Relaxed structures: KBa3Nb4O12

One point defect at a time was put into KBa3Nb4O12: Nb vacancy; Ba vacancy (site 3 of 3); Nb interstitial. The perfect cell has 40 atoms. Its lattice was held, and the atoms relaxed.

KBa3Nb4O12 (P4/mmm), relaxed in r2SCAN:
{"group": "P4/mmm", "cell": {"a": 5.763, "c": 8.152}, "sites": [["Ba", "1b", 0, 0, 0.5], ["Ba", "1c", 0.5, 0.5, 0], ["Ba", "1d", 0.5, 0.5, 0.5], ["K", "1a", 0, 0, 0], ["Nb", "4i", 0, 0.5, 0.2471], ["O", "2e", 0, 0.5, 0.5], ["O", "2f", 0, 0.5, 0], ["O", "8r", 0.2517, 0.2517, 0.2512]]}

KBa3Nb4O12 (P4/mmm), relaxed in PBEsol:
{"group": "P4/mmm", "cell": {"a": 5.731, "c": 8.105}, "sites": [["Ba", "1b", 0, 0, 0.5], ["Ba", "1c", 0.5, 0.5, 0], ["Ba", "1d", 0.5, 0.5, 0.5], ["K", "1a", 0, 0, 0], ["Nb", "4i", 0, 0.5, 0.2475], ["O", "2e", 0, 0.5, 0.5], ["O", "2f", 0, 0.5, 0], ["O", "8r", 0.2518, 0.2518, 0.2516]]}

KBa3Nb4O12 (P4/mmm), relaxed in r2SCAN+SOC:
{"group": "P4/mmm", "cell": {"a": 5.764, "c": 8.152}, "sites": [["Ba", "1b", 0, 0, 0.5], ["Ba", "1c", 0.5, 0.5, 0], ["Ba", "1d", 0.5, 0.5, 0.5], ["K", "1a", 0, 0, 0], ["Nb", "4i", 0, 0.5, 0.2471], ["O", "2e", 0, 0.5, 0.5], ["O", "2f", 0, 0.5, 0], ["O", "8r", 0.2517, 0.2517, 0.2512]]}

A neutral Nb vacancy in KBa3Nb4O12 (P4/mmm), 40-atom cell, relaxed in r2SCAN:
{"group": "Fmm2", "cell": {"a": 11.527, "b": 11.527, "c": 16.303}, "sites": [["Ba", "8c", 0, 0.2303, 0.7559], ["Ba", "8c", 0, 0.2388, 0.9942], ["Ba", "8d", 0.2359, 0, 0.9908], ["K", "8d", 0.2393, 0, 0.7532], ["Nb", "4a", 0, 0, 0.1302], ["Nb", "4a", 0, 0, 0.3732], ["Nb", "4a", 0, 0, 0.6227], ["Nb", "8b", 0.25, 0.25, 0.1211], ["Nb", "8b", 0.25, 0.25, 0.3663], ["O", "4a", 0, 0, 0.0179], ["O", "4a", 0, 0, 0.2548], ["O", "4a", 0, 0, 0.4944], ["O", "4a", 0, 0, 0.7339], ["O", "8b", 0.25, 0.25, 0.0041], ["O", "8b", 0.25, 0.25, 0.2483], ["O", "16e", 0.1231, 0.124, 0.3742], ["O", "16e", 0.1249, 0.1269, 0.6196], ["O", "16e", 0.1253, 0.1274, 0.1302], ["O", "16e", 0.1342, 0.1385, 0.8838]]}

A neutral Nb vacancy in KBa3Nb4O12 (P4/mmm), 40-atom cell, relaxed in PBEsol:
{"group": "Fmm2", "cell": {"a": 11.463, "b": 11.463, "c": 16.209}, "sites": [["Ba", "8c", 0, 0.2295, 0.7566], ["Ba", "8c", 0, 0.2385, 0.9942], ["Ba", "8d", 0.235, 0, 0.9905], ["K", "8d", 0.2393, 0, 0.7535], ["Nb", "4a", 0, 0, 0.1299], ["Nb", "4a", 0, 0, 0.3734], ["Nb", "4a", 0, 0, 0.6225], ["Nb", "8b", 0.25, 0.25, 0.1215], ["Nb", "8b", 0.25, 0.25, 0.3674], ["O", "4a", 0, 0, 0.0164], ["O", "4a", 0, 0, 0.2543], ["O", "4a", 0, 0, 0.4949], ["O", "4a", 0, 0, 0.7349], ["O", "8b", 0.25, 0.25, 0.0032], ["O", "8b", 0.25, 0.25, 0.2481], ["O", "16e", 0.1232, 0.1242, 0.3743], ["O", "16e", 0.1248, 0.127, 0.6196], ["O", "16e", 0.1252, 0.1273, 0.1296], ["O", "16e", 0.133, 0.1378, 0.884]]}

A neutral Nb vacancy in KBa3Nb4O12 (P4/mmm), 40-atom cell, relaxed in r2SCAN+SOC:
{"group": "Fmm2", "cell": {"a": 11.527, "b": 11.527, "c": 16.303}, "sites": [["Ba", "8c", 0, 0.2303, 0.7559], ["Ba", "8c", 0, 0.2387, 0.9942], ["Ba", "8d", 0.2358, 0, 0.9908], ["K", "8d", 0.2393, 0, 0.7532], ["Nb", "4a", 0, 0, 0.1302], ["Nb", "4a", 0, 0, 0.3732], ["Nb", "4a", 0, 0, 0.6227], ["Nb", "8b", 0.25, 0.25, 0.1212], ["Nb", "8b", 0.25, 0.25, 0.3664], ["O", "4a", 0, 0, 0.0178], ["O", "4a", 0, 0, 0.2547], ["O", "4a", 0, 0, 0.4944], ["O", "4a", 0, 0, 0.7339], ["O", "8b", 0.25, 0.25, 0.0041], ["O", "8b", 0.25, 0.25, 0.2484], ["O", "16e", 0.123, 0.1241, 0.3742], ["O", "16e", 0.1249, 0.1269, 0.6196], ["O", "16e", 0.1253, 0.1274, 0.1302], ["O", "16e", 0.1342, 0.1385, 0.8837]]}

A neutral Ba vacancy (site 3 of 3) in KBa3Nb4O12 (P4/mmm), 40-atom cell, relaxed in r2SCAN:
{"group": "I4/mmm", "cell": {"a": 8.151, "c": 16.303}, "sites": [["Ba", "2a", 0, 0, 0], ["Ba", "4c", 0, 0.5, 0], ["Ba", "4e", 0, 0, 0.2505], ["K", "4d", 0, 0.5, 0.25], ["Nb", "16m", 0.2469, 0.2469, 0.375], ["O", "8f", 0.25, 0.25, 0.25], ["O", "8h", 0.2462, 0.2462, 0], ["O", "16n", 0, 0.2488, 0.1241], ["O", "16n", 0, 0.2517, 0.3737]]}

A neutral Ba vacancy (site 3 of 3) in KBa3Nb4O12 (P4/mmm), 40-atom cell, relaxed in PBEsol:
{"group": "I4/mmm", "cell": {"a": 8.105, "c": 16.209}, "sites": [["Ba", "2a", 0, 0, 0], ["Ba", "4c", 0, 0.5, 0], ["Ba", "4e", 0, 0, 0.2508], ["K", "4d", 0, 0.5, 0.25], ["Nb", "16m", 0.2472, 0.2472, 0.3751], ["O", "8f", 0.25, 0.25, 0.25], ["O", "8h", 0.2459, 0.2459, 0], ["O", "16n", 0, 0.2484, 0.124], ["O", "16n", 0, 0.2518, 0.3739]]}

A neutral Ba vacancy (site 3 of 3) in KBa3Nb4O12 (P4/mmm), 40-atom cell, relaxed in r2SCAN+SOC:
{"group": "I4/mmm", "cell": {"a": 8.151, "c": 16.303}, "sites": [["Ba", "2a", 0, 0, 0], ["Ba", "4c", 0, 0.5, 0], ["Ba", "4e", 0, 0, 0.2505], ["K", "4d", 0, 0.5, 0.25], ["Nb", "16m", 0.2469, 0.2469, 0.375], ["O", "8f", 0.25, 0.25, 0.25], ["O", "8h", 0.2462, 0.2462, 0], ["O", "16n", 0, 0.2488, 0.1241], ["O", "16n", 0, 0.2517, 0.3737]]}

A neutral Nb interstitial in KBa3Nb4O12 (P4/mmm), 40-atom cell, relaxed in r2SCAN:
{"group": "Imm2", "cell": {"a": 8.151, "b": 16.303, "c": 8.151}, "sites": [["Ba", "2a", 0, 0, 0.4971], ["Ba", "2b", 0, 0.5, 0.5482], ["Ba", "4d", 0, 0.2497, 0.9985], ["Ba", "4d", 0, 0.2501, 0.5026], ["K", "2a", 0, 0, 0.002], ["K", "2b", 0, 0.5, 0.9428], ["Nb", "2b", 0, 0.5, 0.2416], ["Nb", "8e", 0.2467, 0.1252, 0.2515], ["Nb", "8e", 0.2489, 0.1238, 0.7518], ["O", "4c", 0.2287, 0, 0.7431], ["O", "4c", 0.244, 0, 0.2536], ["O", "4d", 0, 0.1275, 0.251], ["O", "4d", 0, 0.1286, 0.751], ["O", "4d", 0, 0.3654, 0.2428], ["O", "4d", 0, 0.3725, 0.753], ["O", "8e", 0.2462, 0.1263, 0.4995], ["O", "8e", 0.2471, 0.3745, 0.5023], ["O", "8e", 0.2492, 0.2496, 0.7516]]}

A neutral Nb interstitial in KBa3Nb4O12 (P4/mmm), 40-atom cell, relaxed in PBEsol:
{"group": "Imm2", "cell": {"a": 8.105, "b": 16.209, "c": 8.105}, "sites": [["Ba", "2a", 0, 0, 0.4971], ["Ba", "2b", 0, 0.5, 0.5614], ["Ba", "4d", 0, 0.2498, 0.9981], ["Ba", "4d", 0, 0.2501, 0.503], ["K", "2a", 0, 0, 0.002], ["K", "2b", 0, 0.5, 0.9308], ["Nb", "2b", 0, 0.5, 0.241], ["Nb", "8e", 0.2463, 0.1258, 0.251], ["Nb", "8e", 0.2495, 0.1239, 0.7515], ["O", "4c", 0.2324, 0, 0.7448], ["O", "4c", 0.2398, 0, 0.2533], ["O", "4d", 0, 0.1282, 0.7509], ["O", "4d", 0, 0.1283, 0.251], ["O", "4d", 0, 0.3669, 0.2437], ["O", "4d", 0, 0.3702, 0.7529], ["O", "8e", 0.2458, 0.1264, 0.4989], ["O", "8e", 0.2476, 0.3739, 0.5027], ["O", "8e", 0.25, 0.2492, 0.7515]]}

A neutral Nb interstitial in KBa3Nb4O12 (P4/mmm), 40-atom cell, relaxed in r2SCAN+SOC:
{"group": "Imm2", "cell": {"a": 8.151, "b": 16.303, "c": 8.151}, "sites": [["Ba", "2a", 0, 0, 0.4971], ["Ba", "2b", 0, 0.5, 0.5485], ["Ba", "4d", 0, 0.2497, 0.9985], ["Ba", "4d", 0, 0.2501, 0.5026], ["K", "2a", 0, 0, 0.0019], ["K", "2b", 0, 0.5, 0.9427], ["Nb", "2b", 0, 0.5, 0.2417], ["Nb", "8e", 0.2467, 0.1252, 0.2515], ["Nb", "8e", 0.249, 0.1238, 0.7518], ["O", "4c", 0.2288, 0, 0.7432], ["O", "4c", 0.244, 0, 0.2536], ["O", "4d", 0, 0.1275, 0.251], ["O", "4d", 0, 0.1286, 0.751], ["O", "4d", 0, 0.3654, 0.2428], ["O", "4d", 0, 0.3725, 0.753], ["O", "8e", 0.2462, 0.1263, 0.4995], ["O", "8e", 0.2471, 0.3745, 0.5023], ["O", "8e", 0.2492, 0.2496, 0.7516]]}
